Relaxed structures from a DFT study of one Mo atom on free-standing monolayer 1H-WS2 with two neighbouring S vacancies in the upper face

They can include metastable forms and reference structures, such as a clean host or a free molecule. Learned potentials proposed many of the starting structures, and made any amorphous part.

A slab (MoS52W27, net moment 2 μB), relaxed in r2SCAN+rVV10:
80
Lattice="14.2655 8.2362 0 -14.2655 8.2362 0 0 0 17" pbc="T T F"
S 1.352 14.534 6.506
S -1.017 1.807 6.877
S -12.035 9.474 6.901
S -10.037 6.745 7.005
S 0.779 4.247 7.09
S -2.469 4.297 7.145
S 2.522 12.102 7.122
S 3.938 4.07 7.202
S -7.052 6.856 7.233
S -0.8 6.923 7.242
S -8.725 9.595 7.182
S 10.174 9.62 7.187
S 5.662 12.245 7.201
S -0.787 12.337 7.16
S -7.118 12.353 7.25
S -3.915 12.406 7.249
S -5.541 4.127 7.262
S 5.555 6.821 7.276
S -3.963 6.936 7.26
S 2.389 6.855 7.261
S 8.74 6.864 7.256
S 12.09 7.026 7.332
S 4.005 9.516 7.274
S -5.532 9.639 7.254
S -2.365 9.637 7.256
S 0.806 9.573 7.254
S 7.135 9.562 7.279
Mo 0.136 16.297 7.273
W -11.774 7.47 8.368
W 0.639 2.344 8.482
W 0.991 13.257 8.488
W -2.512 2.396 8.641
W -0.808 5.045 8.735
W -8.7 7.745 8.726
W -10.427 10.403 8.664
W 4.044 13.193 8.666
W -7.116 5.024 8.805
W 2.342 4.977 8.76
W 5.525 4.972 8.802
W -3.984 5.104 8.81
W 3.972 7.72 8.848
W 7.145 7.741 8.843
W -5.536 7.813 8.827
W -2.373 7.818 8.83
W 0.798 7.764 8.825
W 10.31 7.805 8.831
W -7.157 10.513 8.787
W 2.417 10.451 8.811
W 5.569 10.472 8.833
W 8.699 10.526 8.833
W -3.939 10.566 8.815
W -0.753 10.552 8.787
W -5.518 13.282 8.817
W -2.284 13.325 8.784
W 13.043 8.507 9.195
S -12.194 9.301 9.992
S -10.391 6.799 10.192
S 2.404 12.422 10.234
S -0.596 12.512 10.229
S 0.716 3.955 10.256
S 3.883 3.954 10.288
S -2.371 4.109 10.305
S -8.844 9.575 10.276
S 5.543 12.345 10.343
S -5.546 4.141 10.388
S -0.793 6.834 10.364
S 2.36 6.776 10.378
S 5.548 6.781 10.397
S -7.159 6.878 10.355
S -3.959 6.91 10.403
S 8.747 6.857 10.398
S 0.795 9.612 10.382
S 3.976 9.566 10.408
S 7.142 9.577 10.412
S 10.359 9.639 10.37
S -5.56 9.652 10.373
S -2.342 9.671 10.379
S -7.139 12.326 10.359
S -3.882 12.403 10.355
S -2.307 15.117 10.494

A slab (MoS52W27, net moment 2 μB), relaxed in r2SCAN+rVV10:
80
Lattice="14.2655 8.2362 0 -14.2655 8.2362 0 0 0 17" pbc="T T F"
Mo -13.466 8.691 5.971
S -0.829 1.362 7.655
S -11.834 9.63 7.733
S 0.775 15.056 7.652
S -2.4 4.104 7.819
S 0.811 4.117 7.791
S -10.286 6.864 7.792
S 10.291 9.616 7.826
S -0.784 12.323 7.823
S 2.364 12.325 7.817
S -2.366 15.095 7.752
S -5.553 4.111 7.884
S 3.989 4.117 7.885
S -7.126 6.862 7.887
S -3.966 6.86 7.893
S -0.794 6.862 7.869
S 2.39 6.853 7.887
S 5.559 6.855 7.911
S 8.725 6.857 7.886
S -8.696 9.615 7.885
S -5.54 9.606 7.911
S -2.376 9.601 7.894
S 0.793 9.591 7.882
S 3.968 9.591 7.893
S 7.137 9.598 7.895
S -3.956 12.347 7.885
S 5.556 12.337 7.869
S -7.121 12.35 7.91
W 0.757 2.204 9.242
W -11.97 7.774 9.241
W -0.771 16.014 9.216
W -2.325 2.223 9.314
W 0.772 13.329 9.312
W -7.14 5.029 9.443
W -3.954 5.009 9.433
W -0.79 4.982 9.378
W 2.372 4.997 9.42
W -8.743 7.775 9.42
W 0.795 7.759 9.442
W 10.368 7.787 9.392
W -10.318 10.504 9.419
W -0.781 10.53 9.438
W 2.371 10.527 9.432
W 8.739 10.515 9.44
W -2.328 13.304 9.391
W 3.929 13.281 9.378
W 5.553 5.022 9.469
W -5.548 7.768 9.465
W -2.371 7.764 9.451
W 3.964 7.767 9.465
W 7.154 7.775 9.464
W -7.13 10.518 9.469
W -3.946 10.527 9.463
W 5.548 10.52 9.451
W -5.522 13.273 9.458
S -2.324 4.008 10.933
S 0.747 3.96 10.9
S -10.454 6.887 10.899
S -12.07 9.494 10.888
S 2.317 12.439 10.931
S -2.18 15.201 10.917
S -5.539 4.107 11.003
S 3.934 4.077 11.004
S -3.949 6.832 11.014
S -0.785 6.798 10.982
S 2.364 6.819 11.007
S -7.169 6.858 11.007
S 5.559 6.859 11.029
S 8.792 6.883 10.998
S -8.759 9.588 11.004
S -5.537 9.604 11.029
S -2.354 9.609 11.016
S 0.796 9.606 11.002
S 3.952 9.62 11.014
S 7.154 9.613 11.016
S 10.421 9.595 10.953
S -7.115 12.354 11.029
S -3.899 12.392 10.997
S -0.736 12.447 10.951
S 5.503 12.377 10.982

A slab (MoS52W27, net moment 2 μB), relaxed in r2SCAN+rVV10:
80
Lattice="14.2655 8.2362 0 -14.2655 8.2362 0 0 0 17" pbc="T T F"
S 2.202 2.016 6.666
S -9.84 6.401 6.682
S -0.859 1.401 6.933
S -8.905 9.516 6.991
S -2.347 15.108 7.026
S -2.419 4.122 7.123
S 7.1 4.107 7.125
S 0.697 4.26 7.111
S 3.949 4.283 7.091
S -6.991 6.761 7.089
Mo -11.172 8.196 7.146
S -5.578 9.589 7.125
S 10.298 9.611 7.12
S -0.773 12.348 7.091
S 2.369 12.286 7.088
S -3.953 12.36 7.135
S 0.92 15.183 7.06
S -5.517 4.062 7.174
S -3.947 6.85 7.18
S -0.823 6.912 7.177
S 2.354 6.918 7.179
S 5.55 6.885 7.197
S 8.718 6.853 7.154
S -2.394 9.614 7.162
S 0.772 9.605 7.177
S 3.971 9.577 7.198
S 7.159 9.567 7.201
S 5.625 12.196 7.174
W 0.671 2.291 8.522
W 3.763 2.401 8.511
W -8.706 7.573 8.508
W 13.491 7.883 8.506
W -2.318 2.25 8.613
W -7.232 10.472 8.626
W 3.97 13.204 8.621
W 0.841 13.301 8.607
W -7.094 4.984 8.717
W -3.964 5.006 8.739
W 5.53 5.027 8.714
W -0.851 5.055 8.706
W 2.342 5.071 8.7
W -5.557 7.762 8.709
W -2.396 7.8 8.747
W 10.364 7.779 8.667
W -3.99 10.53 8.697
W 2.366 10.515 8.729
W 8.753 10.492 8.75
W -0.807 10.552 8.714
W -5.551 13.251 8.693
W -2.312 13.318 8.652
W 0.767 7.795 8.754
W 3.948 7.772 8.768
W 7.162 7.753 8.756
W 5.571 10.456 8.773
W -12.268 7.635 9.109
S -8.922 9.505 10.033
S 2.16 1.45 10.231
S 0.707 4.041 10.19
S 3.907 4.086 10.239
S -10.324 6.778 10.215
S -7.177 6.846 10.24
S 12.084 6.977 10.175
S -5.643 9.623 10.226
S 10.433 9.572 10.245
S -7.162 12.27 10.227
S -3.923 12.387 10.23
S 2.36 12.416 10.219
S -0.729 12.464 10.222
S -2.35 4.023 10.258
S -5.533 4.087 10.314
S 5.556 6.83 10.309
S 8.793 6.833 10.267
S -3.983 6.859 10.296
S -0.823 6.862 10.307
S 2.341 6.852 10.316
S 0.761 9.64 10.299
S 3.939 9.604 10.329
S 7.179 9.568 10.334
S -2.411 9.655 10.286
S 5.531 12.335 10.261

A slab (MoS52W27, net moment 2 μB), relaxed in r2SCAN+rVV10:
80
Lattice="14.2655 8.2362 0 -14.2655 8.2362 0 0 0 17" pbc="T T F"
S -0.955 1.835 6.443
S 1.118 14.819 6.511
S 0.79 4.384 6.798
S 2.56 12.21 6.846
S -2.471 4.295 6.929
S -10.123 6.806 6.857
S 2.254 1.329 6.973
S 3.977 4.117 7.008
S 2.408 6.927 7.026
S -0.834 7.034 6.997
S -8.73 9.647 7.031
S 4.051 9.564 7.03
S 0.773 9.659 7.032
S 5.669 12.299 7.004
S -5.524 4.132 7.064
S 7.145 4.142 7.142
S 5.603 6.847 7.094
S -7.097 6.895 7.068
S -3.989 6.959 7.079
S 7.206 9.576 7.092
S 10.317 9.58 7.069
S -5.571 9.662 7.127
S -2.403 9.701 7.118
S -0.895 12.374 7.053
S 8.818 6.874 7.185
S -3.984 12.409 7.17
S -2.022 15.237 7.627
Mo -0.009 0.076 7.69
W 0.529 2.579 8.242
W -11.844 7.474 8.324
W 0.94 13.191 8.35
W -2.29 2.461 8.397
W 3.873 2.265 8.495
W 2.35 5.047 8.527
W -0.815 5.16 8.477
W 2.435 10.499 8.544
W 4.034 13.233 8.48
W -7.107 5.044 8.613
W -3.965 5.105 8.611
W -8.755 7.787 8.572
W 0.792 7.832 8.581
W 3.993 7.776 8.62
W -2.39 7.855 8.641
W 5.604 10.507 8.613
W -0.77 10.598 8.638
W 8.774 10.553 8.64
W 5.509 5.021 8.654
W 8.708 5.048 8.747
W -5.564 7.817 8.665
W 7.165 7.772 8.686
W -7.19 10.53 8.676
W -3.996 10.565 8.712
W 10.337 7.855 8.797
W -2.465 13.239 8.824
W -0.347 15.011 9.57
S 1.024 0.622 9.784
S 0.691 4.099 10.028
S 2.431 12.373 10.027
S 3.833 4.029 10.118
S -2.287 4.158 10.078
S -10.403 6.813 10.075
S 2.36 6.849 10.133
S -0.781 6.902 10.139
S -8.897 9.598 10.14
S 5.554 12.361 10.138
S -5.522 4.155 10.192
S -7.19 6.881 10.178
S -3.956 6.902 10.211
S 5.529 6.854 10.217
S 3.988 9.615 10.162
S 7.182 9.635 10.212
S -2.345 9.668 10.229
S 0.842 9.65 10.154
S 10.514 9.766 10.152
S -0.65 12.539 10.209
S 7.056 4.112 10.252
S 8.704 6.907 10.303
S -5.607 9.616 10.25
S -4.04 12.315 10.348
S 11.727 6.802 10.557

A slab (MoS52W27, net moment 2 μB), relaxed in r2SCAN+rVV10:
80
Lattice="14.2655 8.2362 0 -14.2655 8.2362 0 0 0 17" pbc="T T F"
Mo 13.428 7.753 6.05
S -0.771 1.469 7.521
S 0.886 15.072 7.522
S 11.81 6.82 7.622
S 2.442 1.411 7.661
S -2.383 4.127 7.729
S 0.841 4.142 7.714
S -10.259 6.896 7.714
S 10.304 9.639 7.721
S -0.767 12.342 7.722
S 2.381 12.348 7.729
S -5.54 4.134 7.795
S 3.996 4.13 7.809
S 7.144 4.126 7.829
S -7.111 6.882 7.808
S -3.952 6.877 7.81
S -0.777 6.881 7.785
S 2.403 6.876 7.808
S 5.559 6.871 7.831
S 8.705 6.869 7.792
S -8.692 9.634 7.809
S -5.537 9.617 7.831
S -2.366 9.616 7.808
S 0.808 9.61 7.795
S 3.979 9.614 7.81
S 7.143 9.618 7.807
S -3.965 12.343 7.792
S 5.569 12.361 7.784
W 13.509 7.801 9.043
W -2.298 2.23 9.209
W 0.788 2.221 9.16
W -11.949 7.81 9.16
W 0.781 13.37 9.209
W 3.946 2.28 9.342
W -3.938 5.024 9.345
W -0.772 5.001 9.293
W 2.387 5.023 9.345
W -8.724 7.794 9.346
W 10.355 7.81 9.284
W 8.754 10.534 9.344
W -0.767 10.552 9.344
W 2.381 10.552 9.345
W -2.325 13.302 9.285
W 3.943 13.305 9.293
W -7.125 5.047 9.36
W 5.56 5.039 9.392
W 8.747 5.051 9.369
W -5.533 7.783 9.386
W -2.356 7.781 9.366
W 0.807 7.781 9.36
W 3.972 7.791 9.385
W 7.156 7.794 9.377
W -7.123 10.534 9.392
W -3.939 10.539 9.378
W 5.559 10.544 9.366
S 2.204 1.274 10.824
S -2.305 4.011 10.836
S 0.764 3.984 10.819
S -10.435 6.907 10.82
S 12.107 6.992 10.76
S 2.32 12.472 10.837
S -5.521 4.119 10.915
S 3.943 4.095 10.928
S 7.162 4.136 10.949
S -3.93 6.845 10.931
S -0.771 6.816 10.899
S 2.375 6.847 10.929
S -7.15 6.871 10.93
S 5.567 6.88 10.949
S 8.801 6.903 10.905
S -8.749 9.605 10.929
S -5.525 9.619 10.95
S -2.337 9.63 10.927
S 0.806 9.634 10.915
S 3.962 9.648 10.93
S 7.17 9.635 10.926
S 10.44 9.606 10.85
S -3.888 12.409 10.905
S 5.516 12.398 10.899
S -0.727 12.477 10.851
